Relaxed surfaces of TiW7 (Im-3m)

Miller indices refer to the conventional cell with roughly a = 6.4 Å. A slab's termination, or an adsorbate's site, needn't be the most stable one. Unless it was free, the lattice is the bulk crystal's, which may come from another functional.

A (100) slab (4 Ti and 28 W atoms), relaxed in r2SCAN with the first 16 atoms held:
32
Lattice="6.3254 0 0 0 6.3254 0 0 0 25.8095" pbc="T T F"
W 1.581 1.581 10.533
W 4.744 1.581 10.533
W 1.581 4.744 10.533
W 4.744 4.744 10.533
Ti 0 0 12.114
W 3.163 0 12.114
W 0 3.163 12.114
W 3.163 3.163 12.114
W 1.581 1.581 13.695
W 4.744 1.581 13.695
W 1.581 4.744 13.695
W 4.744 4.744 13.695
W 0 0 15.277
W 3.163 0 15.277
W 0 3.163 15.277
Ti 3.163 3.163 15.277
W 1.403 1.403 7.449
W 4.922 1.403 7.449
W 1.403 4.922 7.449
W 4.922 4.922 7.449
W 3.163 0 8.93
W 0 3.163 8.93
Ti 3.163 3.163 8.879
W 0 0 9.046
W 1.581 1.581 16.906
W 4.744 1.581 16.906
W 1.581 4.744 16.906
W 4.744 4.744 16.906
W 3.163 0 18.257
W 0 3.163 18.257
W 3.163 3.163 18.29
Ti 0 0 18.476

A (431) slab (9 Ti and 63 W atoms), relaxed in r2SCAN with the first 28 atoms held:
72
Lattice="5.478 0 0 1.826 18.6216 0 0 0 25.9047" pbc="T T F"
W 1.826 0.358 11.092
W 4.565 0.358 11.092
W 2.739 9.669 11.092
W 5.478 9.669 11.092
W 0.913 7.162 11.712
Ti 3.652 7.162 11.712
W 1.826 16.473 11.712
W 4.565 16.473 11.712
W 1.826 4.655 12.332
W 4.565 4.655 12.332
W 2.739 13.966 12.332
W 5.478 13.966 12.332
W 2.739 2.149 12.952
Ti 5.478 2.149 12.952
W 3.652 11.459 12.952
W 6.391 11.459 12.952
W 1.826 8.953 13.573
W 4.565 8.953 13.573
W 2.739 18.264 13.573
W 5.478 18.264 13.573
W 2.739 6.446 14.193
W 5.478 6.446 14.193
Ti 3.652 15.757 14.193
W 6.391 15.757 14.193
W 0.913 3.939 14.813
W 3.652 3.939 14.813
W 1.826 13.25 14.813
W 4.565 13.25 14.813
W 4.46 15.231 7.53
W 1.722 15.273 7.548
Ti 1.755 3.538 8.116
W 2.683 12.842 8.072
W 5.426 12.831 8.089
W 4.499 3.529 8.201
W 2.686 1.081 8.67
W 5.441 1.081 8.696
W 3.627 10.384 8.683
W 6.374 10.361 8.657
W 2.76 17.201 9.177
Ti 5.494 17.22 9.171
W 1.812 7.901 9.304
W 4.557 7.905 9.258
W 2.762 5.429 9.824
W 5.5 5.401 9.833
W 3.641 14.676 9.86
W 6.381 14.676 9.853
W 0.911 2.869 10.494
W 3.639 2.879 10.476
Ti 1.817 12.161 10.488
W 4.556 12.156 10.474
W 1.838 1.439 15.43
W 4.572 1.445 15.433
W 2.743 10.742 15.427
Ti 5.477 10.735 15.415
W 1.819 17.553 16.047
W 0.905 8.237 16.072
W 3.654 8.202 16.061
W 4.565 17.548 16.059
W 4.599 5.702 16.598
Ti 1.863 5.725 16.7
W 2.717 15.021 16.736
W 5.457 15.021 16.704
W 2.74 3.204 17.227
W 5.484 3.216 17.212
W 3.727 12.54 17.207
W 6.465 12.552 17.233
W 1.921 10.093 17.721
W 4.634 10.091 17.725
W 0.922 0.738 17.828
Ti 3.668 0.765 17.911
W 6.472 16.881 18.35
W 3.734 16.936 18.358

A (431) slab (9 Ti and 63 W atoms), relaxed in r2SCAN with the first 32 atoms held:
72
Lattice="5.478 0 0 1.826 18.6216 0 0 0 25.2844" pbc="T T F"
W 2.739 5.372 10.471
W 5.478 5.372 10.471
W 3.652 14.682 10.471
W 6.391 14.682 10.471
W 0.913 2.865 11.092
W 3.652 2.865 11.092
Ti 1.826 12.176 11.092
W 4.565 12.176 11.092
W 1.826 0.358 11.712
W 4.565 0.358 11.712
W 2.739 9.669 11.712
W 5.478 9.669 11.712
W 0.913 7.162 12.332
Ti 3.652 7.162 12.332
W 1.826 16.473 12.332
W 4.565 16.473 12.332
W 1.826 4.655 12.952
W 4.565 4.655 12.952
W 2.739 13.966 12.952
W 5.478 13.966 12.952
W 2.739 2.149 13.573
Ti 5.478 2.149 13.573
W 3.652 11.459 13.573
W 6.391 11.459 13.573
W 1.826 8.953 14.193
W 4.565 8.953 14.193
W 2.739 18.264 14.193
W 5.478 18.264 14.193
W 2.739 6.446 14.813
W 5.478 6.446 14.813
Ti 3.652 15.757 14.813
W 6.391 15.757 14.813
Ti 5.406 8.533 7.492
W 2.675 8.517 7.58
W 3.568 17.82 7.565
W 6.335 17.827 7.558
W 0.878 6.079 8.057
W 3.628 6.092 8.091
W 1.763 15.39 8.082
W 4.512 15.37 8.06
Ti 1.794 3.576 8.579
W 2.734 12.908 8.629
W 4.531 3.598 8.676
W 5.466 12.903 8.675
W 2.746 1.074 9.208
W 5.474 1.112 9.22
W 3.663 10.416 9.213
W 6.404 10.445 9.202
W 1.815 7.891 9.858
W 4.567 7.883 9.873
W 2.741 17.186 9.861
Ti 5.484 17.196 9.87
W 0.903 3.939 15.432
W 3.635 3.938 15.427
W 1.828 13.25 15.421
W 4.565 13.244 15.432
W 1.82 1.396 16.077
W 4.56 1.392 16.109
W 2.721 10.709 16.097
Ti 5.467 10.698 16.105
W 0.931 8.206 16.62
W 3.673 8.221 16.6
W 1.855 17.537 16.606
W 4.596 17.557 16.634
W 4.573 5.731 17.213
W 2.804 15.068 17.224
W 5.537 15.074 17.205
Ti 1.844 5.762 17.287
W 2.811 3.252 17.728
W 5.552 3.316 17.727
W 3.727 12.639 17.733
W 6.473 12.684 17.749

A (211) slab (4 Ti and 28 W atoms), relaxed in r2SCAN:
32
Lattice="5.478 0 0 0 8.9455 0 0 0 25.0694" pbc="T T F"
W 2.68 6.644 7.602
W 5.417 6.696 7.611
Ti 3.617 0.035 8.632
W 0.842 4.47 8.722
W 3.572 4.466 8.749
W 0.879 8.93 8.746
W 1.872 2.233 9.894
W 4.624 2.254 9.888
W 1.831 6.72 9.996
W 4.561 6.711 9.981
W 0.011 0.013 11.22
W 2.763 0.026 11.23
Ti 0.006 4.468 11.244
W 2.741 4.469 11.232
W 0.927 2.238 12.498
W 3.667 2.248 12.495
W 0.899 6.711 12.572
W 3.637 6.721 12.575
W 1.815 4.485 13.85
W 4.541 4.499 13.839
Ti 1.82 8.941 13.826
W 4.563 8.942 13.837
W 2.743 2.238 15.088
W 5.473 2.247 15.073
W 2.68 6.727 15.181
W 5.432 6.706 15.175
W 0.947 4.457 16.323
W 0.984 8.942 16.348
W 3.732 8.939 16.32
Ti 3.687 4.508 16.437
W 1.887 2.223 17.459
W 4.624 2.171 17.467

A (110) slab (2 Ti and 14 W atoms), relaxed in RPBE with the first 8 atoms held:
16
Lattice="5.5285 0 0 -1.8428 5.2124 0 0 0 21.511" pbc="T T F"
W 0.929 1.313 6.18
W 3.699 1.294 6.206
W -0.013 3.918 6.206
W 2.757 3.899 6.18
Ti 0 0 8.377
W 2.764 0 8.377
W -0.921 2.606 8.377
W 1.843 2.606 8.377
W 0.916 1.296 10.646
W 2.769 3.917 10.646
W 3.668 1.315 10.654
W 0.017 3.897 10.654
W 0 0 12.807
W 2.764 0 12.817
W -0.921 2.606 12.817
Ti 1.843 2.606 12.919

A (110) slab (2 Ti and 14 W atoms), relaxed in RPBE with the first 8 atoms held:
16
Lattice="5.5285 0 0 -1.8428 5.2124 0 0 0 21.511" pbc="T T F"
Ti 1.843 2.606 6.107
W 0 0 6.216
W 2.764 0 6.208
W -0.921 2.606 6.208
W 0.921 1.303 8.377
W 3.686 1.303 8.377
W 0 3.909 8.377
W 2.764 3.909 8.377
Ti 0 0 10.637
W 2.764 0 10.652
W -0.921 2.606 10.652
W 1.843 2.606 10.654
W 0.93 1.315 12.846
W 3.7 1.293 12.82
W -0.014 3.919 12.82
W 2.756 3.897 12.846

A (110) slab with O added as an adsorbate (1 O, 2 Ti and 14 W atoms), relaxed in RPBE with the first 8 atoms held:
17
Lattice="5.5285 0 0 -1.8428 5.2124 0 0 0 21.511" pbc="T T F"
W 0.929 1.313 6.18
W 3.699 1.294 6.206
W -0.013 3.918 6.206
W 2.757 3.899 6.18
Ti 0 0 8.377
W 2.764 0 8.377
W -0.921 2.606 8.377
W 1.843 2.606 8.377
W 3.684 1.304 10.624
W 0.924 1.292 10.659
W 0.017 3.897 10.657
W 2.775 3.91 10.659
W 5.482 0.033 12.828
W -0.911 2.583 12.873
Ti 1.911 2.558 12.872
W 0.947 5.21 12.873
O -0.346 4.154 14.046

A (110) slab with O added as an adsorbate (1 O, 2 Ti and 14 W atoms), relaxed in RPBE with the first 8 atoms held:
17
Lattice="5.5285 0 0 -1.8428 5.2124 0 0 0 21.511" pbc="T T F"
W 0.929 1.313 6.18
W 3.699 1.294 6.206
W -0.013 3.918 6.206
W 2.757 3.899 6.18
Ti 0 0 8.377
W 2.764 0 8.377
W -0.921 2.606 8.377
W 1.843 2.606 8.377
W 0.929 1.314 10.621
W 2.773 3.921 10.638
W 3.678 1.313 10.667
W 0.012 3.905 10.667
W 0.019 0.027 12.847
W 4.587 2.563 12.83
W 0.887 5.179 12.83
Ti 1.814 2.566 12.921
O 2.769 3.915 14.017

A (110) slab with O added as an adsorbate (1 O, 2 Ti and 14 W atoms), relaxed in RPBE with the first 8 atoms held:
17
Lattice="5.5285 0 0 -1.8428 5.2124 0 0 0 21.511" pbc="T T F"
W 0.929 1.313 6.18
W 3.699 1.294 6.206
W -0.013 3.918 6.206
W 2.757 3.899 6.18
Ti 0 0 8.377
W 2.764 0 8.377
W -0.921 2.606 8.377
W 1.843 2.606 8.377
W 0.019 3.896 10.623
W 0.919 1.305 10.656
W 3.666 1.317 10.656
W 2.762 3.911 10.656
W -1.772 5.163 12.767
W 2.734 0.021 12.882
W 4.577 2.628 12.882
Ti 1.796 2.639 12.957
O 3.31 1.568 14.052

A (110) slab with CO added as an adsorbate (1 C, 1 O, 2 Ti and 14 W atoms), relaxed in RPBE with the first 8 atoms held:
18
Lattice="5.5285 0 0 -1.8428 5.2124 0 0 0 21.511" pbc="T T F"
W 0.929 1.313 6.18
W 3.699 1.294 6.206
W -0.013 3.918 6.206
W 2.757 3.899 6.18
Ti 0 0 8.377
W 2.764 0 8.377
W -0.921 2.606 8.377
W 1.843 2.606 8.377
W 3.66 1.304 10.614
W 0.022 3.897 10.635
W 0.919 1.297 10.669
W 2.774 3.912 10.665
W -0.876 2.603 12.85
W -1.795 5.211 12.799
W 2.794 0.02 12.858
Ti 1.871 2.623 13.038
C 0.122 3.57 14.23
O 1.177 4.099 14.781

A (110) slab with CO added as an adsorbate (1 C, 1 O, 2 Ti and 14 W atoms), relaxed in RPBE with the first 8 atoms held:
18
Lattice="5.5285 0 0 -1.8428 5.2124 0 0 0 21.511" pbc="T T F"
W 0.929 1.313 6.18
W 3.699 1.294 6.206
W -0.013 3.918 6.206
W 2.757 3.899 6.18
Ti 0 0 8.377
W 2.764 0 8.377
W -0.921 2.606 8.377
W 1.843 2.606 8.377
W 0.912 1.309 10.644
W 2.775 3.904 10.635
W 3.668 1.313 10.655
W 0.018 3.919 10.66
W 2.761 0.045 12.819
W 3.603 5.184 12.812
W -0.882 2.624 12.904
Ti 1.871 2.654 12.917
C 0.325 1.7 14.165
O 1.465 1.057 14.435

A (110) slab with CO added as an adsorbate (1 C, 1 O, 2 Ti and 14 W atoms), relaxed in RPBE with the first 8 atoms held:
18
Lattice="5.5285 0 0 -1.8428 5.2124 0 0 0 21.511" pbc="T T F"
W 0.929 1.313 6.18
W 3.699 1.294 6.206
W -0.013 3.918 6.206
W 2.757 3.899 6.18
Ti 0 0 8.377
W 2.764 0 8.377
W -0.921 2.606 8.377
W 1.843 2.606 8.377
W 3.664 1.304 10.64
W 0.023 3.903 10.641
W 2.775 3.904 10.649
W 0.898 1.304 10.656
W 5.519 0.018 12.807
W 0.924 5.211 12.776
W 4.572 2.595 12.905
Ti 1.826 2.607 12.961
C 3.784 3.01 14.725
O 3.361 3.189 15.813
